Relaxed structures: SrGe on SiGe(001)

The contact is strained to fit the semiconductor's face, in one or more orientations, and the learned potential PET-MAD chose the terminations. DFT then relaxed each cell, with the semiconductor's middle held.

A periodic cell with two interfaces (Ge65Si40Sr20), relaxed in r2SCAN:
125
Lattice="3.9206 7.8412 0 -7.8412 3.9206 0 -2.3348 3.2638 39.1654" pbc="T T T"
Ge 0 1.96 0.693
Ge -3.921 5.881 0.693
Ge 0 5.881 0.693
Ge -3.921 9.802 0.693
Ge 0 9.802 0.693
Si -1.96 1.96 2.079
Si -5.881 5.881 2.079
Si -1.96 5.881 2.079
Si 1.96 5.881 2.079
Si -1.96 9.801 2.079
Ge -5.881 3.921 3.465
Ge -1.96 3.921 3.465
Ge -5.881 7.841 3.465
Ge -1.96 7.841 3.465
Ge 1.96 7.841 3.465
Si -3.921 3.921 4.851
Si 0 3.921 4.851
Si -3.921 7.841 4.851
Si 0 7.841 4.851
Si -3.921 11.762 4.851
Ge -0.01 1.956 6.242
Ge -3.939 5.89 6.23
Ge 0.016 5.873 6.234
Ge 0.009 9.794 6.23
Ge -3.942 9.808 6.258
Si -1.966 1.861 7.639
Si -1.96 5.845 7.572
Si -5.896 5.935 7.629
Si -1.952 9.854 7.601
Si 1.94 5.88 7.687
Ge -2.006 3.851 8.916
Ge -1.919 7.845 8.879
Ge -5.892 3.994 8.992
Ge -5.904 7.856 9.108
Ge 1.946 7.784 9.161
Si -3.915 3.971 10.348
Si -3.79 7.846 10.337
Si -0.147 3.882 10.406
Si -0.122 7.89 10.471
Si -3.855 11.737 10.486
Ge -3.427 5.895 11.728
Ge -0.797 5.859 11.668
Ge -3.224 9.718 11.767
Ge -0.498 9.931 11.756
Ge -7.804 5.919 11.863
Sr -5.37 7.949 13.265
Ge 1.935 9.533 13.578
Sr -3.026 11.848 13.897
Ge -0.097 5.642 14.051
Sr -1.239 8.494 14.376
Sr -3.032 4.574 14.483
Ge 1.869 7.122 14.85
Ge -0.085 3.256 15.07
Ge -3.349 7.176 16.616
Ge -1.344 11.082 16.598
Sr 1.578 9.656 16.881
Sr -0.423 5.792 17.078
Sr -6.283 6.24 17.534
Sr -4.367 10.107 17.476
Ge -1.432 8.703 17.849
Ge -3.384 4.763 17.866
Ge -4.612 12.717 19.616
Ge -6.537 8.799 19.656
Sr -3.639 7.339 19.944
Sr -1.685 11.262 19.919
Sr -1.693 3.904 20.603
Sr 0.267 7.851 20.599
Ge -4.669 10.31 20.845
Ge -6.617 6.377 20.866
Ge -1.917 6.486 22.692
Ge 0.033 10.393 22.705
Sr -6.861 8.964 23.003
Sr -4.939 12.867 22.964
Sr -2.919 9.451 23.469
Sr -4.92 5.518 23.552
Ge -2.009 4.083 23.941
Ge -0.044 7.964 23.976
Ge -3.317 12.036 25.443
Ge -5.162 8.217 25.581
Sr -2.333 6.618 26.142
Sr -0.233 10.589 26.221
Ge -3.183 9.656 26.537
Ge -5.385 5.622 26.621
Sr -8.143 7.145 26.771
Sr -5.964 11.038 27.075
Ge -2.342 4.701 28.739
Ge -2.399 8.614 28.698
Ge 1.539 9.821 28.745
Ge -6.307 8.545 28.911
Ge -6.147 5.986 28.975
Si -0.438 9.249 30.038
Si -4.293 9.065 30.127
Si -4.332 13.19 30.082
Si -4.206 5.255 30.197
Si -8.273 9.028 30.21
Ge -0.367 7.213 31.429
Ge -4.314 11.122 31.414
Ge -4.222 7.188 31.624
Ge -0.469 11.12 31.55
Ge -8.229 7.159 31.668
Si -2.4 3.254 32.943
Si -2.26 7.198 32.939
Si -6.257 11.114 32.865
Si -2.406 11.114 32.919
Si -6.226 7.173 32.958
Ge -6.255 5.224 34.314
Ge -2.335 5.224 34.314
Ge -6.255 9.145 34.314
Ge -2.335 9.145 34.314
Ge -6.255 13.065 34.314
Si -4.295 5.224 35.7
Si -8.216 9.145 35.7
Si -4.295 9.145 35.7
Si -0.374 9.145 35.7
Si -4.295 13.065 35.7
Ge -8.216 7.184 37.086
Ge -4.295 7.184 37.086
Ge -0.374 7.184 37.086
Ge -4.295 11.105 37.086
Ge -0.374 11.105 37.086
Si -2.335 3.264 38.472
Si -6.255 7.184 38.472
Si -2.335 7.184 38.472
Si -6.255 11.105 38.472
Si -2.335 11.105 38.472

A periodic cell with two interfaces (Ge84Si54Sr28), relaxed in r2SCAN:
166
Lattice="7.8412 0 0 0 11.7618 0 -3.8439 0.4264 43.0098" pbc="T T T"
Ge 0 1.96 0.693
Ge 3.921 1.96 0.693
Ge 0 5.881 0.693
Ge 3.921 5.881 0.693
Ge 0 9.802 0.693
Ge 3.921 9.802 0.693
Si 1.96 1.96 2.079
Si 5.881 1.96 2.079
Si 1.96 5.881 2.079
Si 5.881 5.881 2.079
Si 1.96 9.802 2.079
Si 5.881 9.802 2.079
Ge 1.96 3.921 3.465
Ge 5.881 3.921 3.465
Ge 1.96 7.841 3.465
Ge 5.881 7.841 3.465
Ge 1.96 11.762 3.465
Ge 5.881 11.762 3.465
Si 0 3.921 4.852
Si 3.921 3.921 4.852
Si 0 7.841 4.852
Si 3.921 7.841 4.852
Si 0 11.762 4.852
Si 3.921 11.762 4.852
Ge 0.022 1.963 6.235
Ge 3.898 1.963 6.235
Ge 0.001 5.881 6.238
Ge 3.92 5.881 6.238
Ge -0.005 9.796 6.238
Ge 3.926 9.796 6.238
Si 5.881 1.979 7.57
Si 5.881 5.825 7.619
Si 1.961 5.924 7.63
Si 1.961 9.742 7.617
Si 5.881 9.839 7.635
Si 1.96 1.938 7.67
Ge 5.881 7.815 8.912
Ge 5.881 0.09 8.999
Ge 5.881 3.859 9.043
Ge 1.961 3.973 8.981
Ge 1.961 11.664 8.999
Ge 1.96 7.841 9.12
Si 0.043 3.902 10.428
Si 3.879 3.902 10.428
Si -0.124 7.827 10.437
Si 4.044 7.827 10.437
Si 0.004 11.759 10.393
Si 3.917 11.759 10.393
Ge 0.558 1.912 11.79
Ge 3.363 1.912 11.79
Ge -0.551 9.847 11.784
Ge 4.472 9.846 11.784
Ge -0.272 5.844 11.871
Ge 4.194 5.844 11.871
Sr 1.961 8.13 13.319
Sr 5.883 3.443 13.412
Sr 1.963 3.99 13.733
Sr 5.881 7.803 13.704
Sr 0.016 11.766 14.338
Sr 3.912 11.766 14.339
Ge -0.004 2.976 15.991
Ge 3.932 2.977 15.991
Ge 0.024 8.869 16.013
Ge 3.899 8.869 16.013
Ge 5.885 1.465 16.387
Ge 1.964 1.478 16.451
Ge 1.961 7.392 16.537
Ge 5.882 7.521 16.758
Sr 5.885 4.612 17.736
Sr 1.965 4.574 17.805
Sr 1.962 10.457 17.885
Sr 5.883 10.473 17.899
Sr 0 1.784 19.062
Sr 3.929 1.784 19.062
Sr 0.015 7.675 19.179
Sr 3.909 7.675 19.179
Ge 0.002 4.781 20.451
Ge 3.93 4.781 20.451
Ge 0.001 10.686 20.526
Ge 3.923 10.685 20.526
Ge 1.966 3.331 21.069
Ge 5.886 3.33 21.068
Ge 1.962 9.257 21.188
Ge 5.883 9.255 21.186
Sr -1.957 0.473 22.53
Sr 1.963 0.474 22.529
Sr -1.955 6.353 22.463
Sr 1.965 6.352 22.464
Sr 0.005 3.567 23.677
Sr 3.926 3.567 23.677
Sr 0.003 9.42 23.921
Sr 3.923 9.42 23.921
Ge 0.004 6.542 25.008
Ge 3.924 6.542 25.008
Ge 0.004 0.762 25.106
Ge 3.925 0.762 25.106
Ge -1.956 5.158 25.612
Ge 1.965 5.157 25.611
Ge -1.955 11.071 25.694
Ge 1.965 11.071 25.694
Sr -1.945 2.317 27.074
Sr 1.975 2.317 27.074
Sr 0.044 6.013 28.293
Sr 3.964 6.013 28.293
Sr 0.036 10.56 28.337
Sr 3.956 10.56 28.337
Ge -1.908 8.254 29.594
Ge 2.013 8.254 29.594
Ge -1.905 1.03 29.894
Ge 2.015 1.03 29.894
Ge 2.022 3.75 29.879
Ge -1.899 3.75 29.879
Si 0.055 8.278 31.034
Si 3.976 8.278 31.034
Si 0.063 4.217 31.249
Si 3.984 4.217 31.249
Si 0.058 0.571 31.266
Si 3.979 0.571 31.266
Ge 0.066 6.307 32.492
Ge 3.987 6.307 32.492
Ge 0.065 10.235 32.498
Ge 3.986 10.235 32.499
Ge 0.066 2.397 32.783
Ge 3.987 2.397 32.783
Si -1.893 6.312 33.911
Si 2.028 6.312 33.911
Si -1.893 10.234 33.915
Si 2.027 10.234 33.915
Si -1.893 2.394 34.118
Si 2.028 2.394 34.118
Ge -1.888 8.271 35.323
Ge 2.033 8.272 35.324
Ge -1.889 0.383 35.395
Ge 2.032 0.383 35.396
Ge -1.889 4.401 35.396
Ge 2.031 4.402 35.396
Si 0.073 8.268 36.738
Si 3.994 8.268 36.738
Si 0.072 0.411 36.778
Si 3.993 0.411 36.778
Si 0.072 4.366 36.779
Si 3.993 4.366 36.779
Ge 0.077 2.387 38.158
Ge 3.997 2.387 38.158
Ge 0.077 6.307 38.158
Ge 3.997 6.307 38.158
Ge 0.077 10.228 38.158
Ge 3.997 10.228 38.158
Si -1.884 2.387 39.544
Si 2.037 2.387 39.544
Si -1.884 6.307 39.544
Si 2.037 6.307 39.544
Si -1.884 10.228 39.544
Si 2.037 10.228 39.544
Ge -1.884 0.426 40.931
Ge 2.037 0.426 40.931
Ge -1.884 4.347 40.931
Ge 2.037 4.347 40.931
Ge -1.884 8.268 40.931
Ge 2.037 8.268 40.931
Si 0.077 0.426 42.317
Si 3.997 0.426 42.317
Si 0.077 4.347 42.317
Si 3.997 4.347 42.317
Si 0.077 8.268 42.317
Si 3.997 8.268 42.317
